Relaxed point defects in LiDyW2O8 (P2/c)

Each is one defect in a periodic cell, named by the atoms that it adds and removes. Nearby atoms may have rearranged, and its site needn't be the most stable one. Unless it was free, the lattice is the bulk crystal's, which may come from another functional.

O in place of one Li atom (Dy8Li7O65W16, charge -2, atomic moments summing to 0.9 μB), loosely relaxed in r2SCAN:
96
Lattice="9.9677 -5.8356 -0.0502 -9.9677 -5.8356 0.0502 -0.7409 -5.8356 -9.9655" pbc="T T T"
W 0.5 -16.557 -9.814
W 5.518 -10.752 -9.822
W -4.48 -10.582 -9.782
W 0.591 -10.464 -9.831
O -3.384 -13.682 -9.669
O -0.199 -12.134 -9.083
O 4.47 -12.383 -9.028
O 2.136 -10.974 -8.986
O -0.372 -6.559 -9.031
O 2.118 -13.707 -8.91
O -5.404 -12.247 -8.922
O 6.882 -11.44 -8.787
O -7.938 -11.177 -8.817
O -2.968 -11.083 -8.795
O -2.537 -8.17 -8.785
O 2.365 -7.98 -8.831
O -0.126 -15.416 -8.653
O 4.851 -9.569 -8.66
O -5.201 -9.5 -8.552
O -0.135 -9.408 -8.605
O -1.896 -13.482 -8.268
Li 3.235 -10.088 -7.555
Dy 0.343 -13.569 -7.458
Dy -4.062 -13.495 -7.537
Li -1.83 -9.936 -7.48
Dy -4.268 -7.59 -7.487
Li -6.785 -10.137 -7.378
Dy 0.638 -7.569 -7.384
O 1.607 -9.549 -6.418
O -8.478 -9.535 -6.259
O -3.445 -9.473 -6.278
O 6.501 -9.502 -6.328
O 4.372 -11.233 -6.177
O -0.649 -11.197 -6.111
O -5.991 -8.046 -6.095
O 4.184 -7.934 -6.069
O -0.504 -5.606 -6.143
O 1.707 -12.389 -5.975
O -5.637 -11.084 -5.976
O -1.049 -8.158 -6.041
O -3.205 -6.554 -5.881
O 1.896 -6.512 -5.938
O -3.226 -12.271 -5.797
O -0.985 -13.856 -5.739
W 0.876 -10.658 -5.234
W 5.862 -10.689 -5.212
W -4.125 -10.565 -5.059
W 0.854 -4.868 -5.124
W -6.656 -6.976 -4.825
W -1.598 -6.971 -4.792
W 3.442 -6.904 -4.827
W -1.69 -12.682 -4.62
O 2.444 -11.106 -4.108
O -2.479 -5.262 -4.08
O 0.338 -9.469 -3.997
O 2.414 -5.249 -4.022
O -2.553 -10.941 -3.921
O 5.24 -9.64 -3.881
O -0.083 -6.495 -3.851
O -5.167 -6.437 -3.861
O 0.094 -3.845 -3.879
O -4.75 -9.412 -3.811
O 4.838 -6.246 -3.775
O -0.203 -12.041 -3.72
O 2.753 -8.064 -3.663
O -7.333 -8.111 -3.635
O -2.294 -8.049 -3.554
O 7.562 -7.968 -3.494
Li -4.091 -7.692 -2.703
Dy 3.505 -9.993 -2.52
Dy -1.216 -9.873 -2.483
Dy 3.556 -4.187 -2.486
Li 1.096 -7.27 -2.441
Dy -1.612 -4.146 -2.391
Li 6.002 -7.543 -2.325
Li -8.765 -7.687 -2.201
O -5.479 -8.076 -1.254
O 4.28 -8.085 -1.332
O -0.473 -7.897 -1.261
O 2.306 -6.156 -1.256
O -0.568 -2.277 -1.32
O 1.754 -9.618 -1.191
O -2.576 -5.961 -1.193
O 1.895 -3.497 -1.173
O -2.968 -9.791 -1.104
O 7.167 -6.575 -1.057
O -7.661 -6.389 -1.091
O 4.726 -5.291 -1.002
O -3.265 -3.491 -1.021
O -0.41 -11.153 -0.891
O -5.288 -5.236 -0.927
O -0.246 -5.115 -0.949
W 3.66 -6.879 -0.176
W -6.179 -6.923 -0.082
W -1.157 -6.752 -0.063
W -1.266 -1.18 -0.11

O in place of one Dy atom (Dy7Li8O65W16, charge +1), loosely relaxed in r2SCAN:
96
Lattice="9.9677 -5.8356 -0.0502 -9.9677 -5.8356 0.0502 -0.7409 -5.8356 -9.9655" pbc="T T T"
W 2.911 -12.85 -9.978
W 5.48 -10.734 -9.878
W 0.705 -10.604 -9.884
W 0.432 -16.592 -9.822
W -4.582 -10.653 -9.75
O 4.484 -12.368 -8.989
O -5.437 -12.349 -8.991
O 2.427 -8.175 -8.98
O -0.488 -6.623 -9.035
O 2.325 -14.024 -8.863
O -2.514 -13.906 -8.873
O -3.075 -11.353 -8.874
O 2.145 -11.131 -8.898
O -2.578 -8.258 -8.925
O 6.896 -11.452 -8.83
O -8.08 -11.39 -8.758
O -0.323 -15.531 -8.681
O 4.901 -9.546 -8.681
O -0.083 -9.592 -8.641
O -5.156 -9.447 -8.61
O -0.476 -12.397 -7.954
Li -1.84 -9.981 -7.69
Li 3.249 -10.106 -7.58
Li -7.029 -9.694 -7.641
Dy -4.239 -13.471 -7.494
Li 8.16 -10.249 -7.546
Dy -4.133 -7.521 -7.505
Dy 0.848 -7.53 -7.542
O 0.014 -13.332 -7.266
O -3.335 -9.466 -6.403
O 1.645 -9.426 -6.445
O 6.613 -9.448 -6.369
O -0.819 -13.744 -6.252
O -8.3 -9.475 -6.23
O 4.359 -11.025 -6.137
O -5.661 -10.949 -6.076
O -5.862 -7.862 -6.109
O -0.851 -7.806 -6.06
O 4.037 -7.803 -6.084
O -0.701 -11.038 -6.025
O -0.653 -5.168 -6.002
O -3.207 -12.215 -5.932
O 1.756 -12.208 -5.933
O -3.179 -6.399 -5.866
O 1.739 -6.407 -5.843
W -4.137 -10.533 -5.234
W 0.953 -10.528 -5.246
W 5.837 -10.512 -5.152
W 0.89 -4.641 -5.12
W -6.606 -6.816 -4.881
W -1.591 -6.777 -4.805
W 3.326 -6.788 -4.793
W -1.62 -12.476 -4.746
O 2.438 -10.943 -4.074
O 0.33 -9.403 -3.986
O -4.586 -9.336 -3.953
O -2.605 -5.142 -3.956
O -2.551 -11.039 -3.935
O 5.23 -9.331 -3.948
O 7.817 -8.037 -3.874
O 4.82 -6.129 -3.854
O 2.412 -5.155 -3.943
O 0.315 -3.456 -3.868
O -0.121 -12.071 -3.809
O -5.158 -6.174 -3.844
O -7.192 -7.983 -3.678
O -2.208 -7.996 -3.664
O -0.227 -6.107 -3.668
O 2.705 -7.952 -3.613
Li -4.019 -7.47 -2.777
Li -8.903 -7.591 -2.57
Dy 3.775 -4.056 -2.618
Dy -1.25 -9.858 -2.503
Dy 3.575 -9.876 -2.522
Li 1.072 -7.309 -2.484
Li 5.852 -7.316 -2.504
Dy -1.279 -4.17 -2.527
O -5.456 -8.027 -1.398
O -0.498 -8.024 -1.362
O -0.558 -2.313 -1.404
O 4.348 -8.007 -1.34
O -2.877 -6.641 -1.237
O 1.959 -3.687 -1.208
O -2.952 -9.672 -1.056
O 1.842 -9.666 -1.122
O 7.141 -6.553 -1.135
O -7.756 -6.516 -1.114
O -3.053 -3.921 -1.113
O -0.402 -11.202 -0.976
O 4.672 -5.244 -0.987
O 2.046 -6.453 -0.911
O -5.404 -5.215 -0.869
O -0.311 -5.419 -0.594
W -1.436 -6.966 -0.277
W -6.252 -6.983 -0.191
W -1.29 -1.225 -0.193

O in place of one Dy atom (Dy7Li8O65W16, charge -1), loosely relaxed in r2SCAN:
96
Lattice="9.9677 -5.8356 -0.0502 -9.9677 -5.8356 0.0502 -0.7409 -5.8356 -9.9655" pbc="T T T"
W 0.441 -16.632 -9.862
W 5.457 -10.761 -9.857
W 0.603 -10.693 -9.778
W -4.532 -10.719 -9.744
O -0.493 -6.645 -9.053
O 4.486 -12.386 -8.968
O -2.613 -14.083 -8.897
O 2.38 -14.103 -8.895
O -5.467 -12.374 -8.947
O -2.58 -8.276 -8.949
O 2.432 -8.21 -8.949
O 6.896 -11.471 -8.831
O -8.087 -11.428 -8.751
O 2.083 -11.237 -8.846
O -0.313 -15.562 -8.739
O -3.111 -11.42 -8.741
O 4.876 -9.575 -8.661
O -0.63 -12.276 -8.64
O -5.123 -9.502 -8.611
O -0.065 -9.525 -8.609
Li -7.043 -9.747 -7.67
Li -1.772 -10.179 -7.622
Li 3.205 -10.166 -7.565
Li 8.188 -10.041 -7.554
Dy -4.207 -13.448 -7.489
O -0.077 -13.087 -7.528
Dy -4.116 -7.54 -7.506
Dy 0.835 -7.544 -7.542
O -1.075 -13.497 -6.573
O -3.331 -9.437 -6.366
O 1.666 -9.405 -6.393
O 6.611 -9.441 -6.359
O -8.289 -9.469 -6.247
O 4.347 -10.954 -6.068
O -0.868 -7.778 -6.055
O 4.06 -7.768 -6.077
O -5.677 -10.914 -6.015
O -0.665 -10.949 -6.045
O -5.79 -7.786 -6.035
O -0.667 -5.133 -6.011
O -3.28 -12.184 -5.911
O 1.825 -12.18 -5.884
O -3.196 -6.374 -5.85
O 1.736 -6.403 -5.844
W -4.131 -10.5 -5.184
W 0.94 -10.517 -5.21
W 5.847 -10.477 -5.116
W 0.886 -4.632 -5.137
W -1.573 -12.501 -4.907
W -6.608 -6.764 -4.823
W -1.602 -6.755 -4.793
W 3.336 -6.764 -4.785
O -2.519 -11.034 -4.004
O 2.426 -10.929 -3.986
O 7.869 -8.04 -4.001
O -0.11 -12.074 -3.886
O 0.326 -9.382 -3.94
O -4.589 -9.334 -3.88
O 5.299 -9.248 -3.92
O -2.599 -5.139 -3.924
O 2.402 -5.142 -3.944
O 0.324 -3.444 -3.888
O -5.155 -6.072 -3.759
O 4.806 -6.115 -3.81
O -0.214 -6.105 -3.689
O -7.181 -7.964 -3.634
O -2.221 -7.965 -3.639
O 2.725 -7.95 -3.618
Li -8.94 -7.53 -2.633
Li 5.876 -7.366 -2.566
Li -3.976 -7.343 -2.638
Dy 3.731 -4.058 -2.568
Dy -1.297 -9.882 -2.532
Dy 3.658 -9.896 -2.525
Li 1.08 -7.394 -2.462
Dy -1.234 -4.203 -2.492
O -5.441 -8.046 -1.362
O 4.402 -8.021 -1.354
O -0.555 -2.302 -1.437
O -0.483 -8.072 -1.315
O -2.992 -9.726 -1.07
O 1.898 -9.712 -1.138
O -7.763 -6.573 -1.091
O -2.786 -6.588 -1.074
O 7.13 -6.58 -1.146
O -3.023 -3.936 -1.088
O 1.94 -3.822 -1.123
O -0.399 -11.217 -1.011
O 2.069 -6.531 -0.928
O -5.381 -5.259 -0.851
O 4.634 -5.26 -0.949
O -0.348 -5.357 -0.711
W -6.254 -7.013 -0.154
W -1.297 -1.239 -0.208
W -1.316 -7.044 -0.123
W 3.646 -7.05 -0.035

O in place of one Dy atom (Dy7Li8O65W16, charge -3), loosely relaxed in r2SCAN:
96
Lattice="9.9677 -5.8356 -0.0502 -9.9677 -5.8356 0.0502 -0.7409 -5.8356 -9.9655" pbc="T T T"
W 0.449 -16.588 -9.827
W 5.535 -10.72 -9.792
W -4.542 -10.701 -9.747
W 0.528 -10.73 -9.74
O 0.05 -12.777 -9.43
O 2.401 -13.993 -9.059
O -5.469 -12.365 -8.964
O 4.525 -12.363 -9.001
O -0.461 -6.611 -9.011
O 2.091 -11.194 -8.913
O -2.577 -8.269 -8.89
O 2.438 -8.176 -8.909
O -2.552 -13.96 -8.826
O 6.907 -11.486 -8.776
O -8.051 -11.369 -8.763
O -0.251 -15.509 -8.678
O -3.155 -11.335 -8.695
O -5.19 -9.496 -8.62
O -0.076 -9.493 -8.578
O 4.89 -9.537 -8.623
O -0.807 -12.031 -8.504
Li -7.154 -9.633 -7.806
Li 3.187 -10.101 -7.56
Dy -4.223 -13.389 -7.465
Li -1.796 -10.105 -7.523
Dy -4.175 -7.58 -7.488
Dy 0.793 -7.612 -7.519
Li -1.413 -15.27 -7.174
O 1.602 -9.491 -6.38
O 6.611 -9.443 -6.36
O -8.261 -9.543 -6.262
O -3.388 -9.47 -6.293
O 4.336 -11.015 -6.107
O 4.028 -7.948 -6.115
O -0.927 -7.84 -6.069
O -0.954 -13.778 -5.982
O -5.579 -11.166 -6.045
O -0.727 -11.001 -5.954
O -5.855 -7.837 -6.029
O -0.638 -5.184 -6.02
O -3.191 -12.283 -5.855
O 1.777 -12.231 -5.852
O 1.751 -6.479 -5.871
O -3.224 -6.415 -5.864
W 0.875 -10.586 -5.171
W 5.842 -10.533 -5.181
W -4.122 -10.575 -5.092
W 0.92 -4.71 -5.148
W -1.586 -12.685 -4.788
W 3.384 -6.868 -4.83
W -6.649 -6.818 -4.79
W -1.624 -6.809 -4.784
O 2.424 -10.978 -3.964
O -2.583 -5.17 -3.964
O 2.464 -5.222 -4.013
O -2.615 -11.012 -3.92
O -4.814 -9.464 -3.87
O 0.344 -9.374 -3.913
O 5.282 -9.353 -3.948
O 0.36 -3.562 -3.859
O -0.139 -12.035 -3.762
O 4.848 -6.303 -3.835
O -5.17 -6.153 -3.773
O -2.308 -8.003 -3.658
O -0.199 -6.217 -3.736
O -7.244 -7.998 -3.596
O 2.722 -8.02 -3.648
O 7.721 -7.991 -3.619
Li 1.03 -7.448 -2.562
Li 6.054 -7.382 -2.59
Dy -1.288 -9.93 -2.536
Dy 3.646 -9.899 -2.539
Li -8.945 -7.452 -2.544
Li -3.961 -7.311 -2.536
Dy -1.313 -4.115 -2.512
Dy 3.526 -4.144 -2.442
O -0.606 -8.051 -1.394
O 4.524 -8.018 -1.431
O -0.534 -2.269 -1.374
O -5.479 -8.072 -1.341
O 2.36 -6.31 -1.273
O 1.892 -9.681 -1.13
O -7.775 -6.544 -1.071
O 7.18 -6.542 -1.102
O -3.06 -3.875 -1.073
O -2.905 -9.684 -0.989
O -2.776 -6.513 -1.037
O 4.754 -5.214 -0.966
O 1.833 -3.742 -1.043
O -0.393 -11.185 -0.941
O -5.379 -5.275 -0.884
O -0.392 -5.253 -0.844
W 3.749 -6.962 -0.196
W -6.262 -7.007 -0.145
W -1.245 -6.955 -0.106
W -1.275 -1.221 -0.142

O in place of one Dy atom (Dy7Li8O65W16, charge -2, atomic moments summing to 0.8 μB), loosely relaxed in r2SCAN:
96
Lattice="9.9677 -5.8356 -0.0502 -9.9677 -5.8356 0.0502 -0.7409 -5.8356 -9.9655" pbc="T T T"
W 5.505 -10.758 -9.851
W 0.615 -10.637 -9.865
W 0.456 -16.655 -9.839
W -4.533 -10.718 -9.72
O 2.376 -14.067 -8.978
O -5.43 -12.387 -8.952
O 4.471 -12.378 -8.991
O -0.467 -6.666 -9.016
O -2.507 -13.959 -8.863
O -0.414 -12.301 -8.915
O 2.101 -11.171 -8.948
O -2.586 -8.297 -8.894
O 2.46 -8.22 -8.941
O 6.873 -11.522 -8.809
O -3.056 -11.362 -8.775
O -0.258 -15.575 -8.705
O -8.057 -11.443 -8.742
O 4.914 -9.558 -8.668
O -0.086 -9.537 -8.654
O -5.154 -9.514 -8.587
O 0.145 -13.087 -7.986
Li -7.07 -9.692 -7.684
Li -1.798 -10.064 -7.559
Li 3.191 -10.132 -7.608
Dy -4.18 -13.451 -7.476
Dy 0.86 -7.573 -7.523
Dy -4.162 -7.544 -7.505
Li -1.373 -15.237 -7.195
O 1.601 -9.485 -6.431
O 6.594 -9.458 -6.381
O -3.348 -9.448 -6.357
O -8.297 -9.485 -6.23
O 4.32 -10.996 -6.124
O -5.858 -7.81 -6.067
O -0.878 -7.778 -6.08
O 4.049 -7.797 -6.101
O -5.656 -10.975 -5.99
O -0.737 -11.009 -6.017
O -0.664 -5.122 -5.995
O -1.074 -13.775 -5.939
O 1.752 -12.235 -5.866
O -3.275 -12.239 -5.847
O -3.229 -6.418 -5.846
O 1.731 -6.414 -5.841
W 0.857 -10.575 -5.222
W 5.819 -10.517 -5.171
W -4.117 -10.493 -5.134
W 0.875 -4.633 -5.102
W -1.661 -12.655 -4.75
W -6.657 -6.791 -4.831
W -1.612 -6.766 -4.804
W 3.346 -6.772 -4.81
O 2.401 -10.957 -4.002
O 0.336 -9.362 -3.968
O 5.245 -9.307 -3.976
O -2.617 -5.144 -3.962
O -2.635 -10.972 -3.93
O -4.662 -9.273 -3.91
O 2.382 -5.167 -3.94
O -0.19 -12.004 -3.769
O -5.188 -6.109 -3.788
O 4.777 -6.107 -3.782
O 0.305 -3.449 -3.849
O -2.221 -7.983 -3.659
O -0.225 -6.118 -3.708
O -7.212 -7.989 -3.636
O 2.737 -7.965 -3.645
O 7.658 -7.956 -3.581
Li -4.02 -7.453 -2.74
Dy -1.242 -9.978 -2.571
Dy 3.642 -9.92 -2.551
Li -8.966 -7.552 -2.631
Li 1.06 -7.385 -2.564
Li 5.969 -7.325 -2.563
Dy 3.72 -4.089 -2.58
Dy -1.331 -4.123 -2.517
O -5.43 -8.061 -1.367
O -0.485 -8.075 -1.376
O 4.426 -8.015 -1.406
O -0.542 -2.314 -1.364
O 1.936 -3.746 -1.208
O 1.896 -9.745 -1.138
O -7.753 -6.594 -1.077
O -2.813 -6.582 -1.109
O 7.153 -6.582 -1.107
O -3.073 -3.918 -1.073
O -2.904 -9.726 -1.037
O 2.125 -6.461 -1.049
O 4.693 -5.245 -0.979
O -0.396 -11.23 -0.948
O -5.389 -5.267 -0.845
O -0.363 -5.318 -0.812
W -6.235 -7.023 -0.16
W -1.306 -7.005 -0.222
W 3.669 -7.015 -0.114
W -1.292 -1.248 -0.147

O in place of one W atom (Dy8Li8O65W15, charge +2), loosely relaxed in r2SCAN:
96
Lattice="9.9677 -5.8356 -0.0502 -9.9677 -5.8356 0.0502 -0.7409 -5.8356 -9.9655" pbc="T T T"
W 0.527 -10.662 -9.816
W 5.327 -10.624 -9.795
W -4.338 -10.517 -9.766
O 0.403 -15.933 -9.731
O -5.343 -12.161 -9.093
O -0.476 -12.347 -9.014
O 4.437 -12.314 -8.978
O 2.357 -14.01 -8.895
O -2.754 -13.836 -8.943
O 6.78 -11.297 -8.874
O 2.406 -7.768 -8.925
O 1.924 -11.368 -8.764
O -2.889 -11.12 -8.831
O -0.18 -15.41 -8.688
O -8.047 -12.171 -8.715
O -2.257 -7.927 -8.733
O -0.111 -9.553 -8.581
O 4.652 -9.46 -8.637
O -5.009 -9.366 -8.589
O -1.129 -6.95 -8.638
Dy -4.414 -13.397 -7.451
Dy 0.738 -13.336 -7.483
Li 8.005 -10.514 -7.454
Li -1.729 -10.23 -7.456
Dy -4.215 -7.468 -7.457
Li 3.159 -10.428 -7.432
Dy 0.678 -7.729 -7.382
Li -6.511 -9.698 -7.14
O -8.383 -9.498 -6.408
O -3.348 -9.467 -6.365
O 1.619 -9.532 -6.345
O 6.468 -9.436 -6.34
O 4.443 -11.273 -6.18
O -0.527 -11.227 -6.18
O -0.965 -13.872 -6.147
O -5.546 -11.176 -6.108
O -5.9 -8.072 -6.096
O -0.603 -5.341 -6.103
O -3.157 -12.302 -5.978
O 1.899 -12.309 -5.982
O 3.973 -7.985 -6.001
O -3.071 -6.364 -5.96
O -0.903 -8.022 -5.879
O 1.754 -6.481 -5.859
W 0.925 -10.682 -5.162
W -4.035 -10.607 -5.19
W 0.9 -4.729 -5.206
W 5.826 -10.569 -5.134
W -1.585 -12.776 -4.874
W -6.502 -6.934 -4.819
W 3.344 -6.867 -4.76
W -1.601 -6.812 -4.776
O -2.458 -11.051 -4.083
O 2.545 -11.081 -4.115
O 2.453 -5.135 -4.051
O -0.059 -12.249 -3.96
O -2.595 -5.134 -3.997
O 0.289 -3.573 -3.986
O -4.641 -9.494 -3.922
O 5.051 -9.539 -3.893
O -5.011 -6.401 -3.89
O 0.34 -9.609 -3.844
O 4.829 -6.288 -3.826
O -0.184 -6.162 -3.761
O 7.659 -8.048 -3.74
O -7.225 -8.031 -3.624
O -2.333 -7.904 -3.566
O 2.6 -7.953 -3.547
Dy -1.483 -9.773 -2.56
Li 5.949 -7.565 -2.631
Li -8.877 -7.348 -2.605
Dy 3.667 -4.04 -2.569
Dy 3.338 -9.865 -2.478
Li -3.855 -7.203 -2.507
Li 0.986 -7.112 -2.507
Dy -1.335 -4.087 -2.54
O -0.511 -2.151 -1.477
O 4.36 -8.065 -1.375
O -5.487 -7.96 -1.356
O -0.545 -8.02 -1.36
O -7.482 -6.051 -1.405
O 6.977 -6.584 -1.176
O -3.163 -9.643 -1.07
O 2.173 -6.431 -1.077
O -2.685 -6.235 -1.145
O -0.571 -11.134 -1.012
O -0.265 -5.197 -0.955
O -5.199 -5.044 -1.016
O 2.039 -3.714 -1.006
O -2.927 -3.567 -1.027
O 4.533 -5.246 -0.924
O 1.656 -9.217 -0.567
W 8.621 -6.804 -0.508
W -6.13 -6.633 -0.38
W 3.682 -6.965 -0.155
W -1.261 -6.899 -0.153

O in place of one W atom (Dy8Li8O65W15, charge +4, atomic moments summing to 1.7 μB), loosely relaxed in r2SCAN:
96
Lattice="9.9677 -5.8356 -0.0502 -9.9677 -5.8356 0.0502 -0.7409 -5.8356 -9.9655" pbc="T T T"
W 0.458 -10.641 -9.802
W 5.351 -10.603 -9.785
W -4.331 -10.506 -9.761
O 2.056 -15.35 -9.697
O 0.493 -15.956 -9.503
O 2.08 -14.113 -9.121
O -5.462 -12.124 -9.052
O -2.761 -13.845 -8.952
O -0.489 -12.343 -9.027
O 4.349 -12.299 -9.01
O 2.33 -7.821 -8.961
O -8.128 -12.381 -8.797
O 1.892 -11.497 -8.829
O 6.751 -11.27 -8.833
O -2.932 -11.133 -8.787
O -0.174 -15.254 -8.736
O 4.606 -9.449 -8.67
O -2.291 -7.918 -8.738
O -5.078 -9.368 -8.613
O -1.166 -6.958 -8.635
O -0.138 -9.584 -8.517
Dy -4.258 -7.462 -7.462
Dy -4.39 -13.361 -7.442
Dy 0.647 -13.286 -7.388
Li 7.933 -10.528 -7.366
Li 3.15 -10.422 -7.395
Li -1.776 -10.259 -7.377
Dy 0.535 -7.75 -7.254
Li -6.455 -9.781 -7.044
O -8.398 -9.498 -6.465
O 6.462 -9.432 -6.354
O -3.41 -9.459 -6.342
O 1.585 -9.529 -6.339
O -0.498 -11.293 -6.193
O 4.447 -11.286 -6.194
O -0.562 -5.449 -6.189
O -0.993 -13.918 -6.097
O -5.514 -11.251 -6.132
O -5.917 -8.092 -6.083
O 3.975 -8.048 -6.058
O -3.118 -12.291 -5.978
O 1.933 -12.275 -6.008
O 1.813 -6.483 -5.97
O -3.082 -6.358 -5.975
O -1.022 -8.12 -5.846
W 0.913 -4.766 -5.278
W -4.039 -10.62 -5.16
W 5.831 -10.571 -5.151
W 0.927 -10.679 -5.136
W -1.585 -12.767 -4.854
W -6.501 -6.921 -4.84
W 3.384 -6.898 -4.827
W -1.638 -6.84 -4.754
O 2.542 -11.061 -4.111
O -2.452 -11.033 -4.074
O 2.48 -5.157 -4.145
O -0.046 -12.235 -3.951
O -2.58 -5.135 -4.016
O 0.292 -3.643 -4.035
O -4.717 -9.544 -3.904
O 5.071 -9.535 -3.901
O -5.013 -6.395 -3.903
O 4.878 -6.372 -3.892
O 0.328 -9.593 -3.84
O -0.17 -6.219 -3.825
O 7.658 -8.022 -3.704
O -7.284 -7.971 -3.624
O 2.603 -7.954 -3.602
O -2.361 -7.907 -3.529
Li 6 -7.498 -2.657
Li -8.886 -7.228 -2.563
Li 0.97 -7.174 -2.611
Dy -1.343 -4.045 -2.565
Dy 3.511 -3.963 -2.631
Dy -1.467 -9.775 -2.52
Dy 3.37 -9.806 -2.523
Li -3.844 -7.167 -2.513
O -0.497 -2.13 -1.493
O -0.5 -8.003 -1.353
O 4.308 -8.022 -1.362
O -5.474 -7.921 -1.434
O -7.467 -5.958 -1.375
O 6.969 -6.532 -1.152
O 2.154 -6.301 -1.236
O -2.699 -6.229 -1.119
O 4.553 -5.2 -1.051
O -5.094 -5.082 -1.148
O -0.546 -11.123 -0.972
O -3.142 -9.598 -1.027
O -2.893 -3.533 -0.973
O -0.303 -5.14 -0.932
O 2.042 -3.647 -0.903
W 8.63 -6.795 -0.515
W -6.047 -6.57 -0.472
W 3.679 -6.731 -0.333
W -1.267 -6.917 -0.159

O in place of one W atom (Dy8Li8O65W15, charge -2, atomic moments summing to 1.7 μB), loosely relaxed in r2SCAN:
96
Lattice="9.9677 -5.8356 -0.0502 -9.9677 -5.8356 0.0502 -0.7409 -5.8356 -9.9655" pbc="T T T"
O 0.563 -15.887 -9.87
W 5.46 -10.753 -9.82
W 0.467 -10.698 -9.796
W -4.44 -10.636 -9.792
O 2.323 -8.178 -9.109
O -5.396 -12.358 -8.991
O -0.505 -12.337 -8.98
O -0.087 -15.21 -8.885
O -2.658 -13.968 -8.913
O 2.418 -14 -8.86
O 4.419 -12.316 -8.926
O -2.642 -8.213 -8.851
O 1.882 -11.368 -8.752
O -2.997 -11.288 -8.8
O -0.647 -6.53 -8.836
O 6.863 -11.349 -8.749
O 4.8 -9.561 -8.649
O -5.123 -9.503 -8.608
O -0.148 -9.508 -8.635
O -7.744 -11.53 -8.546
Li 8.619 -10.74 -7.98
Li -1.915 -9.862 -7.716
Li -6.846 -9.966 -7.623
Dy 0.803 -7.515 -7.612
Dy -4.272 -13.489 -7.456
Dy 0.772 -13.366 -7.524
Li 3.199 -10.267 -7.536
Dy -4.19 -7.546 -7.504
O -8.364 -9.466 -6.367
O 1.633 -9.469 -6.408
O -3.377 -9.465 -6.347
O 6.489 -9.4 -6.238
O -0.91 -13.733 -6.087
O -5.596 -11.133 -6.068
O -0.605 -11.075 -6.117
O 4.362 -11.12 -6.081
O -5.915 -7.936 -6.06
O -0.606 -5.24 -6.108
O -0.866 -7.877 -6.047
O 4.004 -7.939 -6.048
O -3.189 -12.294 -5.917
O 1.805 -12.263 -5.939
O 1.77 -6.458 -5.869
O -3.177 -6.413 -5.876
W -4.09 -10.59 -5.173
W 0.903 -10.558 -5.211
W 0.912 -4.724 -5.196
W 5.824 -10.559 -5.085
W -1.596 -12.682 -4.814
W -6.568 -6.87 -4.781
W 3.366 -6.866 -4.765
W -1.598 -6.819 -4.817
O -2.527 -11.019 -4.029
O 2.454 -11.024 -4.047
O 2.47 -5.156 -4.024
O -2.558 -5.149 -3.968
O 0.309 -3.561 -3.982
O -0.128 -12.075 -3.859
O -4.694 -9.466 -3.915
O 0.324 -9.431 -3.93
O 5.12 -9.516 -3.806
O -5.087 -6.332 -3.802
O 4.863 -6.302 -3.836
O -0.159 -6.17 -3.791
O 7.704 -7.996 -3.68
O -7.229 -8.026 -3.622
O -2.266 -7.973 -3.649
O 2.67 -7.986 -3.568
Dy -1.337 -9.915 -2.511
Li 6.044 -7.516 -2.462
Li -3.919 -7.32 -2.5
Li 0.992 -7.268 -2.525
Dy -1.276 -4.058 -2.53
Dy 3.646 -4.007 -2.517
Dy 3.41 -9.988 -2.374
Li -9.201 -6.772 -2.122
O -5.419 -8.02 -1.377
O -0.584 -8.024 -1.39
O 4.41 -8.082 -1.349
O -0.499 -2.295 -1.297
O -7.518 -6.233 -1.227
O -0.566 -11.329 -1.135
O -3.07 -9.713 -1.078
O 2.165 -6.479 -1.061
O -2.787 -6.424 -1.09
O -3.005 -3.76 -1.094
O 1.92 -3.846 -1.106
O 1.748 -9.25 -0.912
O 7.017 -6.592 -0.942
O -0.359 -5.261 -0.925
O 4.568 -5.279 -0.925
O -5.257 -5.188 -0.899
W 3.688 -6.984 -0.153
W -6.214 -6.92 -0.178
W -1.299 -6.966 -0.147
W -1.241 -1.132 -0.139
